Relaxed structures from a DFT study of Cr on Zr's site in HfZrO4 (P-1)

They can include metastable forms and reference structures, such as a clean host or a free molecule. Learned potentials proposed many of the starting structures, and made any amorphous part.

A periodic cell (CrHf24O96Zr23, atomic moments summing to 1.8 μB), relaxed in r2SCAN:
144
Lattice="4.2063 -10.4216 -5.2528 -4.2767 -10.3946 5.2606 -6.9153 -0.0147 -10.4522" pbc="T T T"
Zr -3.571 -10.664 -14.152
O -2.369 -9.166 -12.897
O -4.322 -11.315 -12.272
O -4.3 -6.12 -12.264
Cr -0.74 -10.203 -12.203
Hf -3.094 -12.753 -11.547
Hf -3.103 -7.668 -11.529
O -4.85 -13.885 -11.265
O -4.855 -8.695 -11.262
O -6.728 -16.908 -10.562
O -6.72 -11.704 -10.57
O -1.564 -11.623 -10.591
O -6.714 -6.501 -10.568
O -6.676 -1.293 -10.562
O -2.162 -9.029 -10.205
O -3.924 -17.37 -9.656
O -3.893 -12.15 -9.66
O -3.921 -6.926 -9.666
Hf -5.604 -13.235 -9.382
Hf -0.533 -8.079 -9.365
Hf -5.611 -8.033 -9.368
Hf -5.582 -2.823 -9.361
Hf -5.639 -18.444 -9.341
Zr -2.73 -15.845 -8.952
Zr -2.689 -10.623 -8.969
Zr -2.703 -5.451 -8.95
Zr -7.861 -15.854 -8.915
Zr -7.841 -10.645 -8.928
Zr -7.825 -5.433 -8.926
O -4.457 -14.757 -8.657
O 0.691 -9.554 -8.675
O -4.457 -9.548 -8.656
O -4.413 -4.33 -8.652
O -6.261 -11.782 -7.955
O -1.12 -11.783 -7.96
O -6.243 -6.564 -7.952
O -1.124 -6.596 -7.968
O -6.292 -17.016 -7.944
O -6.155 -1.338 -7.946
O -6.759 -14.278 -7.714
O -1.645 -14.276 -7.732
O -6.757 -9.059 -7.714
O -1.596 -9.081 -7.684
O -6.722 -3.832 -7.718
O -3.481 -16.547 -7.046
O -8.566 -11.297 -7.01
O -3.432 -11.301 -7.025
O 1.702 -11.312 -7.047
O -8.553 -6.097 -7.01
O -3.418 -6.091 -7.02
Zr -5.151 -10.199 -6.758
Zr -5.19 -15.407 -6.736
Zr -0.022 -10.207 -6.742
Zr -5.151 -4.987 -6.743
Hf -2.307 -18.035 -6.339
Hf -7.393 -12.811 -6.308
Hf -2.271 -12.808 -6.322
Hf -7.381 -7.599 -6.303
Hf -2.249 -7.604 -6.308
O -4.124 -19.245 -6.098
O -9.109 -13.88 -6.007
O -3.983 -13.903 -6.023
O -9.082 -8.699 -5.98
O -3.966 -8.678 -6.024
O 1.175 -8.692 -6.035
O -3.95 -3.47 -6.037
O -0.745 -16.924 -5.367
O -5.838 -16.893 -5.327
O -5.812 -11.703 -5.338
O -0.702 -11.706 -5.342
O -5.813 -6.486 -5.33
O -0.68 -6.488 -5.345
O -1.174 -14.359 -5.115
O -6.31 -14.341 -5.096
O -6.284 -9.139 -5.103
O -1.149 -9.141 -5.096
O -6.262 -3.911 -5.102
O -1.154 -3.924 -5.128
O -3.077 -17.406 -4.478
O 2.128 -6.943 -4.452
O -3.027 -12.164 -4.412
O 2.125 -12.155 -4.432
O -8.138 -12.143 -4.409
O -3.004 -6.95 -4.41
O -2.978 -1.738 -4.441
Hf -4.741 -13.244 -4.132
Hf 0.399 -13.238 -4.145
Hf -4.717 -8.026 -4.131
Hf 0.421 -8.033 -4.139
Hf -4.714 -2.784 -4.143
Zr -1.859 -15.876 -3.727
Zr -6.92 -10.643 -3.724
Zr -1.824 -10.645 -3.706
Zr -1.811 -5.425 -3.701
O -3.58 -14.766 -3.433
O 1.569 -14.744 -3.439
O -8.631 -9.52 -3.371
O -3.565 -9.548 -3.419
O 1.615 -9.519 -3.422
O -3.542 -4.318 -3.424
O -0.264 -16.979 -2.743
O -5.42 -11.775 -2.698
O -0.241 -11.774 -2.734
O -5.368 -6.579 -2.711
O -0.226 -6.571 -2.732
O -0.755 -19.47 -2.481
O -5.868 -14.265 -2.473
O -0.748 -14.271 -2.502
O -5.872 -9.077 -2.472
O -0.721 -9.066 -2.493
O -0.703 -3.858 -2.5
O -2.576 -16.521 -1.813
O -7.793 -11.291 -1.805
O -2.551 -11.298 -1.789
O -2.537 -6.085 -1.792
Zr -4.291 -15.4 -1.502
Zr 0.856 -15.376 -1.517
Zr -4.271 -10.191 -1.493
Zr 0.867 -10.191 -1.521
Zr -4.261 -4.977 -1.508
Zr 0.898 -4.999 -1.522
Hf -1.386 -18.003 -1.073
Hf -6.518 -12.811 -1.051
Hf -1.37 -12.809 -1.083
Hf -1.358 -7.594 -1.083
Hf -1.331 -2.396 -1.076
O -3.095 -13.886 -0.793
O -3.083 -8.674 -0.792
O -3.057 -3.468 -0.789
O -4.939 -11.689 -0.096
O -0.274 -14.332 0.118
O -5.416 -9.133 0.136
O -0.269 -9.129 0.116
O -0.236 -3.925 0.118
O -0.29 -19.531 0.157
O -2.129 -12.148 0.814
O -2.119 -6.936 0.812
Hf -3.844 -13.223 1.111
Hf -3.831 -8.018 1.106
Zr -6.065 -10.626 1.554
O -2.674 -14.734 1.815
O -2.66 -9.525 1.817
O -4.473 -11.761 2.527
Zr -3.374 -10.179 3.741

A periodic cell (CrHf24O96Zr23, charge -2, atomic moments summing to 3.4 μB), relaxed in r2SCAN:
144
Lattice="4.2063 -10.4216 -5.2528 -4.2767 -10.3946 5.2606 -6.9153 -0.0147 -10.4522" pbc="T T T"
Zr -3.534 -10.635 -14.133
O -2.663 -8.985 -13.088
O -4.292 -6.12 -12.261
O -4.347 -11.304 -12.243
Hf -3.134 -12.799 -11.572
Hf -3.091 -7.669 -11.588
Cr -0.705 -10.265 -11.547
O -4.873 -13.889 -11.262
O -4.864 -8.681 -11.269
O -6.745 -16.897 -10.56
O -6.727 -11.699 -10.56
O -6.697 -6.501 -10.56
O -6.666 -1.296 -10.578
O -1.612 -11.791 -10.539
O -2.052 -9.148 -10.351
O -3.926 -17.358 -9.651
O -3.929 -12.147 -9.655
O -3.879 -6.975 -9.649
Hf -5.621 -13.235 -9.364
Hf -5.592 -8.042 -9.366
Hf -0.454 -8.037 -9.417
Hf -5.602 -2.841 -9.352
Hf -5.656 -18.478 -9.331
Zr -2.699 -10.651 -8.962
Zr -2.693 -5.458 -8.952
Zr -7.844 -15.859 -8.909
Zr -2.734 -15.857 -8.945
Zr -7.837 -10.642 -8.917
Zr -7.816 -5.444 -8.914
O -4.453 -14.736 -8.652
O -4.44 -9.556 -8.655
O 0.708 -9.546 -8.676
O -4.424 -4.363 -8.661
O -1.113 -11.773 -7.955
O -1.098 -6.575 -7.974
O -6.324 -1.476 -7.986
O -6.236 -16.951 -7.938
O -6.258 -11.776 -7.945
O -6.238 -6.594 -7.946
O -6.764 -14.259 -7.704
O -1.622 -14.255 -7.73
O -6.748 -9.074 -7.708
O -1.601 -9.068 -7.733
O -6.732 -3.917 -7.696
O -3.415 -16.447 -7.003
O -8.56 -11.285 -6.992
O -3.426 -11.291 -7.022
O 1.71 -11.294 -7.043
O -8.544 -6.089 -7.003
O -3.406 -6.101 -7.023
Zr -0.023 -10.196 -6.759
Zr -5.175 -15.396 -6.732
Zr -5.166 -10.201 -6.724
Zr -5.142 -5.001 -6.733
Hf -2.287 -18.002 -6.31
Hf -7.395 -12.8 -6.283
Hf -2.262 -12.8 -6.312
Hf -7.383 -7.609 -6.286
Hf -2.236 -7.609 -6.324
O 1.165 -8.67 -6.057
O -3.979 -18.982 -6.03
O -9.115 -13.883 -6.019
O -3.985 -13.863 -6.022
O -3.953 -8.686 -6.027
O -9.119 -8.645 -6.047
O -3.944 -3.482 -6.028
O -0.673 -6.497 -5.352
O -5.835 -16.894 -5.324
O -0.691 -16.889 -5.338
O -5.837 -11.691 -5.319
O -0.688 -11.692 -5.343
O -5.796 -6.5 -5.33
O -6.303 -14.342 -5.092
O -1.163 -14.33 -5.113
O -6.282 -9.132 -5.096
O -1.148 -9.139 -5.117
O -6.27 -3.958 -5.094
O -1.125 -3.944 -5.113
O -3.008 -17.337 -4.388
O -8.148 -12.186 -4.378
O -3.012 -12.148 -4.41
O 2.124 -12.15 -4.441
O -2.989 -6.958 -4.416
O 2.139 -6.958 -4.438
O -2.97 -1.765 -4.4
Hf -4.749 -13.209 -4.12
Hf 0.424 -13.218 -4.147
Hf -4.723 -8.031 -4.129
Hf 0.429 -8.039 -4.145
Hf -4.711 -2.819 -4.133
Zr -1.825 -15.825 -3.699
Zr -1.814 -10.637 -3.703
Zr -1.798 -5.436 -3.708
Zr -7.054 -10.604 -3.632
O 1.554 -9.569 -3.455
O -8.691 -9.518 -3.505
O -3.561 -14.723 -3.416
O 1.568 -14.75 -3.444
O -3.54 -9.537 -3.422
O -3.528 -4.346 -3.425
O -0.247 -16.973 -2.726
O -5.346 -11.767 -2.7
O -0.241 -11.773 -2.727
O -5.339 -6.551 -2.722
O -0.213 -6.572 -2.733
O -0.759 -19.461 -2.512
O -5.873 -14.257 -2.474
O -0.728 -14.258 -2.487
O -0.735 -9.053 -2.493
O -5.841 -9.033 -2.479
O -0.694 -3.853 -2.491
O -2.548 -16.475 -1.776
O -2.538 -11.281 -1.777
O -2.515 -6.08 -1.781
O -7.623 -11.255 -1.718
Zr -4.29 -15.39 -1.503
Zr 0.857 -15.39 -1.508
Zr -4.286 -10.189 -1.51
Zr 0.868 -10.186 -1.526
Zr -4.251 -4.979 -1.505
Zr 0.899 -4.997 -1.521
Hf -1.379 -18.002 -1.079
Hf -6.51 -12.777 -1.066
Hf -1.369 -12.798 -1.076
Hf -1.352 -7.596 -1.077
Hf -1.329 -2.38 -1.068
O -3.091 -13.869 -0.788
O -3.076 -8.666 -0.797
O -3.053 -3.461 -0.799
O -4.925 -11.686 -0.082
O -0.304 -19.547 0.075
O -0.285 -14.332 0.129
O -5.39 -9.126 0.136
O -0.266 -9.13 0.123
O -0.247 -3.932 0.122
O -2.121 -12.152 0.831
O -2.1 -6.951 0.824
Hf -3.843 -13.227 1.117
Hf -3.827 -8.014 1.105
Zr -6.06 -10.628 1.544
O -2.669 -14.741 1.816
O -2.662 -9.539 1.8
O -4.475 -11.758 2.524
Zr -3.381 -10.168 3.736

A periodic cell (CrHf24O96Zr23, charge -1, atomic moments summing to 2.7 μB), relaxed in r2SCAN:
144
Lattice="4.2063 -10.4216 -5.2528 -4.2767 -10.3946 5.2606 -6.9153 -0.0147 -10.4522" pbc="T T T"
Zr -3.571 -10.642 -14.15
O -2.467 -9.109 -12.941
O -4.324 -11.306 -12.267
O -4.302 -6.113 -12.265
Cr -0.82 -10.291 -12.213
Hf -3.105 -12.757 -11.54
Hf -3.1 -7.662 -11.543
O -4.857 -13.878 -11.262
O -4.869 -8.68 -11.265
O -6.734 -16.902 -10.558
O -6.722 -11.697 -10.566
O -1.573 -11.635 -10.588
O -6.715 -6.495 -10.566
O -6.679 -1.288 -10.559
O -2.18 -9.028 -10.217
O -3.903 -12.143 -9.656
O -3.927 -6.92 -9.66
O -3.924 -17.374 -9.64
Hf -5.611 -13.229 -9.374
Hf -0.509 -8.095 -9.417
Hf -5.61 -8.027 -9.365
Hf -5.583 -2.821 -9.36
Hf -5.644 -18.456 -9.324
Zr -2.692 -10.612 -8.969
Zr -2.696 -5.451 -8.951
Zr -7.857 -15.849 -8.911
Zr -2.73 -15.847 -8.943
Zr -7.846 -10.638 -8.923
Zr -7.825 -5.431 -8.921
O -4.459 -14.746 -8.659
O 0.698 -9.558 -8.661
O -4.465 -9.546 -8.654
O -4.418 -4.329 -8.653
O -1.121 -11.776 -7.961
O -1.121 -6.59 -7.976
O -6.275 -16.985 -7.944
O -6.264 -11.773 -7.95
O -6.249 -6.562 -7.948
O -6.163 -1.343 -7.942
O -6.764 -14.264 -7.713
O -1.642 -14.265 -7.731
O -6.762 -9.055 -7.707
O -1.598 -9.081 -7.693
O -6.727 -3.831 -7.713
O -3.465 -16.505 -7.028
O -8.57 -11.29 -7.006
O -3.433 -11.29 -7.022
O 1.706 -11.304 -7.037
O -8.552 -6.088 -7.001
O -3.419 -6.088 -7.02
Zr -5.187 -15.397 -6.734
Zr -5.158 -10.19 -6.744
Zr -0.023 -10.198 -6.745
Zr -5.148 -4.978 -6.74
Hf -2.37 -18.065 -6.317
Hf -7.394 -12.801 -6.3
Hf -2.269 -12.798 -6.323
Hf -7.384 -7.599 -6.29
Hf -2.245 -7.601 -6.32
O -4.077 -19.167 -6.05
O -9.114 -13.875 -6.008
O -3.984 -13.882 -6.028
O -9.096 -8.682 -5.986
O -3.966 -8.672 -6.026
O 1.173 -8.681 -6.037
O -3.95 -3.468 -6.03
O -0.739 -16.918 -5.355
O -5.847 -16.879 -5.329
O -5.82 -11.693 -5.331
O -0.695 -11.7 -5.343
O -5.814 -6.48 -5.332
O -0.678 -6.492 -5.35
O -6.309 -14.332 -5.096
O -1.174 -14.349 -5.115
O -6.287 -9.131 -5.094
O -1.149 -9.136 -5.1
O -6.269 -3.912 -5.098
O -1.139 -3.936 -5.12
O -3.063 -17.381 -4.439
O -3.016 -12.156 -4.414
O 2.126 -12.155 -4.427
O -8.142 -12.147 -4.409
O -3 -6.948 -4.415
O 2.132 -6.944 -4.443
O -2.968 -1.754 -4.416
Hf -4.737 -13.233 -4.13
Hf 0.402 -13.231 -4.147
Hf -4.722 -8.02 -4.125
Hf 0.419 -8.026 -4.142
Hf -4.711 -2.786 -4.141
Zr -1.85 -15.864 -3.724
Zr -6.939 -10.642 -3.682
Zr -1.821 -10.638 -3.705
Zr -1.815 -5.422 -3.706
O -3.573 -14.752 -3.43
O 1.568 -14.741 -3.436
O -8.669 -9.545 -3.388
O -3.549 -9.533 -3.42
O 1.595 -9.531 -3.434
O -3.546 -4.325 -3.424
O -0.258 -16.972 -2.734
O -5.358 -11.769 -2.712
O -0.238 -11.769 -2.732
O -5.368 -6.567 -2.718
O -0.226 -6.564 -2.733
O -0.757 -19.461 -2.486
O -5.871 -14.254 -2.475
O -0.742 -14.262 -2.498
O -5.853 -9.062 -2.477
O -0.72 -9.057 -2.491
O -0.703 -3.853 -2.495
O -2.567 -16.5 -1.798
O -7.672 -11.287 -1.782
O -2.541 -11.285 -1.784
O -2.536 -6.082 -1.789
Zr -4.297 -15.396 -1.507
Zr 0.854 -15.375 -1.511
Zr -4.275 -10.184 -1.497
Zr 0.866 -10.184 -1.519
Zr -4.273 -4.989 -1.505
Zr 0.897 -4.994 -1.522
Hf -1.386 -17.996 -1.073
Hf -6.52 -12.78 -1.065
Hf -1.372 -12.802 -1.081
Hf -1.36 -7.589 -1.081
Hf -1.336 -2.392 -1.072
O -3.094 -13.878 -0.794
O -3.077 -8.669 -0.79
O -3.058 -3.47 -0.79
O -4.931 -11.686 -0.092
O -0.299 -19.528 0.137
O -0.278 -14.326 0.121
O -5.404 -9.133 0.141
O -0.274 -9.124 0.121
O -0.238 -3.923 0.122
O -2.128 -12.144 0.818
O -2.117 -6.932 0.817
Hf -3.849 -13.221 1.11
Hf -3.839 -8.008 1.101
Zr -6.066 -10.627 1.551
O -2.674 -14.729 1.816
O -2.663 -9.52 1.817
O -4.474 -11.758 2.529
Zr -3.38 -10.17 3.742

A periodic cell (CrHf24O96Zr23, charge +1, atomic moments summing to 0.9 μB), relaxed in r2SCAN:
144
Lattice="4.2063 -10.4216 -5.2528 -4.2767 -10.3946 5.2606 -6.9153 -0.0147 -10.4522" pbc="T T T"
Zr -3.581 -10.67 -14.168
O -2.355 -9.178 -12.851
O -4.345 -11.323 -12.298
O -4.304 -6.121 -12.276
Cr -0.71 -10.219 -12.169
Hf -3.099 -12.746 -11.6
Hf -3.11 -7.652 -11.52
O -4.838 -13.877 -11.28
O -4.844 -8.704 -11.25
O -1.534 -11.455 -10.779
O -6.719 -16.913 -10.558
O -6.707 -11.701 -10.58
O -6.714 -6.497 -10.571
O -6.679 -1.292 -10.59
O -2.166 -8.947 -10.147
O -3.836 -12.137 -9.696
O -3.94 -6.889 -9.679
O -3.918 -17.41 -9.631
Hf -5.581 -13.224 -9.401
Hf -5.617 -8.02 -9.371
Hf -5.586 -2.831 -9.388
Hf -5.658 -18.443 -9.339
Hf -0.554 -8.02 -9.296
Zr -2.728 -15.842 -8.958
Zr -2.699 -10.578 -8.991
Zr -2.717 -5.43 -8.955
Zr -7.861 -15.849 -8.921
Zr -7.832 -10.645 -8.936
Zr -7.826 -5.432 -8.931
O -4.439 -14.751 -8.668
O 0.683 -9.528 -8.691
O -4.451 -9.524 -8.646
O -4.412 -4.313 -8.647
O -6.241 -11.779 -7.971
O -1.136 -11.771 -8.038
O -6.201 -1.377 -8.005
O -6.294 -17.02 -7.942
O -6.246 -6.564 -7.95
O -1.132 -6.574 -7.95
O -6.741 -14.279 -7.727
O -1.633 -14.28 -7.737
O -6.755 -9.061 -7.713
O -1.592 -9.066 -7.659
O -6.725 -3.854 -7.728
O -3.492 -16.591 -7.065
O 1.691 -11.316 -7.073
O -8.558 -11.301 -7.024
O -3.427 -11.291 -7.047
O -8.559 -6.101 -7.004
O -3.427 -6.092 -7.028
Zr -5.15 -10.195 -6.761
Zr -5.187 -15.409 -6.745
Zr -0.021 -10.203 -6.749
Zr -5.156 -4.984 -6.749
Hf -2.221 -17.987 -6.339
Hf -7.389 -12.816 -6.327
Hf -2.275 -12.801 -6.346
Hf -7.387 -7.604 -6.303
Hf -2.259 -7.594 -6.29
O -4.184 -19.379 -6.113
O -9.102 -13.885 -6.024
O -3.972 -13.913 -6.033
O -9.078 -8.713 -5.961
O -3.973 -8.673 -6.013
O 1.176 -8.698 -6.039
O -3.936 -3.476 -6.037
O -0.727 -16.909 -5.366
O -0.71 -11.706 -5.372
O -5.826 -16.877 -5.321
O -5.806 -11.707 -5.35
O -5.828 -6.473 -5.325
O -0.683 -6.479 -5.341
O -1.173 -14.355 -5.12
O -6.305 -14.335 -5.106
O -6.29 -9.143 -5.102
O -1.151 -9.136 -5.09
O -6.246 -3.865 -5.11
O -1.149 -3.917 -5.13
O -3.083 -17.408 -4.519
O 2.113 -12.141 -4.457
O 2.125 -6.933 -4.466
O -2.981 -1.716 -4.469
O -3.031 -12.156 -4.432
O -8.137 -12.145 -4.431
O -3.012 -6.938 -4.405
Hf 0.396 -13.234 -4.152
Hf -4.732 -13.247 -4.142
Hf -4.722 -8.025 -4.133
Hf 0.422 -8.031 -4.142
Hf -4.675 -2.809 -4.146
Zr -1.857 -15.866 -3.724
Zr -6.906 -10.666 -3.75
Zr -1.83 -10.64 -3.715
Zr -1.792 -5.426 -3.7
O -3.576 -14.765 -3.438
O 1.569 -14.739 -3.444
O -8.716 -9.639 -3.358
O -3.584 -9.546 -3.418
O 1.62 -9.502 -3.418
O -3.524 -4.296 -3.421
O -0.249 -11.769 -2.751
O -0.265 -16.976 -2.743
O -5.429 -11.774 -2.707
O -5.349 -6.568 -2.705
O -0.222 -6.569 -2.735
O -0.75 -19.471 -2.48
O -5.859 -14.264 -2.479
O -0.753 -14.272 -2.507
O -5.915 -9.073 -2.467
O -0.727 -9.061 -2.494
O -0.7 -3.854 -2.511
O -2.584 -16.532 -1.828
O -7.807 -11.318 -1.83
O -2.556 -11.296 -1.798
O -2.53 -6.076 -1.795
Zr -4.281 -15.389 -1.498
Zr 0.856 -15.373 -1.524
Zr -4.27 -10.19 -1.494
Zr 0.863 -10.18 -1.53
Zr -4.243 -4.958 -1.504
Zr 0.897 -4.997 -1.531
Hf -1.385 -18.003 -1.075
Hf -6.498 -12.825 -1.051
Hf -1.364 -12.802 -1.089
Hf -1.359 -7.593 -1.084
Hf -1.327 -2.388 -1.093
O -3.086 -13.883 -0.798
O -3.091 -8.667 -0.795
O -3.053 -3.459 -0.795
O -4.938 -11.681 -0.104
O -0.255 -14.326 0.113
O -5.419 -9.117 0.132
O -0.267 -9.122 0.114
O -0.24 -3.924 0.106
O -0.293 -19.528 0.165
O -2.12 -12.141 0.803
O -2.119 -6.936 0.813
Hf -3.833 -13.213 1.107
Hf -3.817 -8.023 1.118
Zr -6.068 -10.614 1.549
O -2.67 -14.729 1.805
O -2.65 -9.523 1.817
O -4.476 -11.755 2.512
Zr -3.368 -10.183 3.734

A periodic cell (CrHf12O48Zr11, atomic moments summing to 1.8 μB), relaxed in r2SCAN:
72
Lattice="-6.0065 5.1987 -5.2178 -6.0416 -5.2094 -5.2139 -3.3502 0.0228 10.493" pbc="T T T"
O -8.659 -0.815 -6.966
Cr -10.228 0.255 -6.791
Hf -7.406 -2.365 -6.297
Hf -7.384 2.789 -6.316
O -9.107 1.669 -6.043
O -10.899 -1.224 -5.342
O -11.361 1.249 -5.156
O -6.294 -3.905 -5.092
O -6.259 1.285 -5.102
O -8.114 -1.735 -4.405
O -8.115 3.445 -4.432
Hf -9.844 -2.794 -4.121
Hf -9.823 2.361 -4.146
Zr -12.034 -0.212 -3.697
Zr -6.927 -0.212 -3.693
O -8.645 0.883 -3.399
O -5.353 -1.363 -2.72
O -10.47 -1.348 -2.701
O -5.282 3.893 -2.701
O -5.789 -3.9 -2.452
O -10.964 1.363 -2.481
O -5.822 1.385 -2.489
O -12.788 -0.882 -1.773
O -7.64 -0.878 -1.771
O -2.527 -0.882 -1.8
O -7.647 4.316 -1.804
Zr -14.511 0.231 -1.473
Zr -9.355 0.239 -1.482
Zr -4.248 0.234 -1.512
Hf -6.461 -2.41 -1.073
Hf -6.42 2.873 -1.078
O -8.198 -3.464 -0.771
O -3.053 1.748 -0.804
O -8.166 1.756 -0.774
O -10.037 -1.263 -0.076
O -4.912 -1.274 -0.109
O -5.366 1.298 0.132
O -10.506 1.292 0.165
O -7.224 -1.742 0.83
O -7.196 3.488 0.816
O -12.367 -1.696 0.855
Hf -8.959 -2.801 1.122
Hf -8.916 2.404 1.112
Zr -6.03 -0.218 1.538
Zr -0.889 -0.22 1.527
Zr -11.188 -0.184 1.591
O -7.769 -4.297 1.837
O -7.76 0.89 1.835
O -2.62 0.901 1.803
O -12.917 0.913 1.989
O -4.455 -1.35 2.505
O -9.57 3.861 2.531
O -9.659 -1.33 2.555
O -10.085 -3.821 2.784
O -10.067 1.373 2.773
O -4.939 1.373 2.752
O -6.776 -0.89 3.457
Zr -3.356 0.236 3.714
Zr -8.479 0.252 3.759
Hf -5.586 -2.379 4.168
Hf -5.564 2.846 4.165
O -7.278 -3.502 4.522
O -7.281 1.758 4.472
O -4.023 -1.265 5.129
O -9.148 -1.257 5.156
O -9.143 3.945 5.156
O -4.479 1.297 5.372
O -6.343 -1.726 6.072
Hf -8.069 -2.796 6.379
Hf -8.04 2.432 6.366
Zr -5.146 -0.203 6.778
O -6.872 0.906 7.064

A periodic cell (CrHf12O48Zr11, charge +1, atomic moments summing to 0.9 μB), relaxed in r2SCAN:
72
Lattice="-6.0065 5.1987 -5.2178 -6.0416 -5.2094 -5.2139 -3.3502 0.0228 10.493" pbc="T T T"
O -8.74 -0.789 -6.924
Cr -10.111 0.364 -6.72
Hf -7.359 -2.399 -6.245
O -9.117 1.654 -6.025
O -10.869 -1.165 -5.375
O -11.313 1.298 -5.089
O -6.249 1.3 -5.083
O -6.27 -3.876 -5.046
O -8.101 -1.705 -4.406
O -8.098 3.462 -4.445
Hf -9.814 -2.784 -4.097
Hf -9.816 2.417 -4.059
Zr -12.005 -0.193 -3.686
Zr -6.903 -0.201 -3.661
O -8.619 0.913 -3.395
O -5.339 -1.38 -2.685
O -10.445 -1.33 -2.698
O -5.331 3.834 -2.737
O -5.793 1.35 -2.458
O -5.697 -3.924 -2.366
O -10.932 1.388 -2.44
O -12.755 -0.874 -1.762
O -7.631 -0.88 -1.759
O -2.517 -0.924 -1.793
O -7.647 4.317 -1.794
Zr -14.453 0.25 -1.451
Zr -9.331 0.248 -1.464
Zr -4.222 0.233 -1.482
Hf -6.392 2.881 -1.081
Hf -6.446 -2.39 -1.028
O -3.01 1.739 -0.777
O -8.14 1.766 -0.761
O -8.161 -3.462 -0.725
O -10.015 -1.252 -0.053
O -4.886 -1.259 -0.07
O -10.474 1.3 0.192
O -5.331 1.325 0.155
O -7.155 3.505 0.821
O -12.354 -1.671 0.885
O -7.211 -1.71 0.851
Hf -8.877 2.419 1.12
Hf -8.935 -2.791 1.153
Zr -11.153 -0.17 1.583
Zr -6.013 -0.186 1.565
Zr -0.878 -0.229 1.552
O -2.579 0.942 1.849
O -7.728 -4.269 1.869
O -7.747 0.903 1.862
O -12.88 0.931 2.044
O -4.436 -1.321 2.542
O -9.694 -1.321 2.599
O -9.529 3.868 2.554
O -10.047 -3.826 2.822
O -10.062 1.377 2.804
O -4.916 1.387 2.781
O -6.765 -0.889 3.473
Zr -3.332 0.261 3.747
Zr -8.455 0.263 3.785
Hf -5.564 -2.36 4.203
Hf -10.625 2.866 4.18
Hf -5.544 2.855 4.187
O -7.258 1.764 4.493
O -7.238 -3.505 4.577
O -4.001 -1.25 5.158
O -9.117 -1.246 5.187
O -9.113 3.967 5.153
O -4.453 1.316 5.406
O -6.32 -1.712 6.098
Hf -8.04 -2.769 6.411
Hf -8.013 2.42 6.393
Zr -5.116 -0.194 6.804
O -6.835 0.917 7.101

A periodic cell (CrHf12O48Zr11, charge +2), relaxed in HSE06:
72
Lattice="-6.0065 5.1987 -5.2178 -6.0416 -5.2094 -5.2139 -3.3502 0.0228 10.493" pbc="T T T"
O -8.762 -0.86 -7.094
Cr -10.057 0.203 -6.862
Hf -7.326 -2.457 -6.253
O -9.307 1.411 -6.092
O -10.878 -0.75 -5.725
O -6.27 1.257 -5.109
O -6.288 -3.918 -5.027
O -11.528 1.552 -4.776
O -8.158 -1.663 -4.496
O -8.145 3.433 -4.525
Hf -9.748 -2.874 -4.049
Hf -9.884 2.436 -3.969
Zr -6.93 -0.234 -3.67
Zr -6.901 4.882 -3.7
Zr -12.075 -0.091 -3.65
O -8.629 0.919 -3.395
O -10.509 -1.331 -2.829
O -5.396 3.734 -2.827
O -5.375 -1.431 -2.681
O -5.796 1.26 -2.463
O -5.592 -4.034 -2.3
O -10.904 1.354 -2.343
O -7.704 4.236 -1.879
O -7.693 -0.951 -1.841
O -2.554 -0.987 -1.831
O -12.789 -0.864 -1.787
Zr -9.321 0.218 -1.49
Zr -4.222 0.211 -1.495
Zr -14.475 0.241 -1.437
Hf -6.442 2.827 -1.142
Hf -6.444 -2.405 -0.988
O -8.121 1.723 -0.77
O -3.025 1.723 -0.778
O -8.149 -3.526 -0.706
O -10.054 -1.267 -0.127
O -4.908 -1.186 -0.058
O -10.429 1.291 0.197
O -5.319 1.415 0.157
O -7.094 3.57 0.73
O -12.345 -1.725 0.825
O -7.318 -1.586 0.786
Hf -8.957 -2.794 1.128
Hf -8.854 2.436 1.095
Zr -11.129 -0.204 1.479
Zr -6.058 -0.169 1.558
O -7.775 -4.245 1.923
O -12.92 0.778 1.88
O -2.527 0.928 1.886
O -7.738 0.955 1.889
O -9.533 3.853 2.542
O -9.716 -1.341 2.568
O -4.487 -1.315 2.56
O -10.077 -3.881 2.829
O -10.114 1.326 2.799
O -4.878 1.338 2.784
O -6.811 -0.904 3.428
Zr -8.496 0.229 3.761
Zr -3.331 0.234 3.768
Hf -5.584 2.83 4.133
Hf -5.598 -2.363 4.214
Hf -10.606 2.857 4.152
O -7.285 1.717 4.455
O -7.278 -3.503 4.55
O -9.138 3.942 5.115
O -9.128 -1.279 5.181
O -4.005 -1.251 5.158
O -4.46 1.291 5.398
O -6.321 -1.739 6.099
Hf -7.999 2.35 6.35
Hf -8.039 -2.803 6.416
Zr -5.12 -0.213 6.8
O -6.827 0.873 7.103
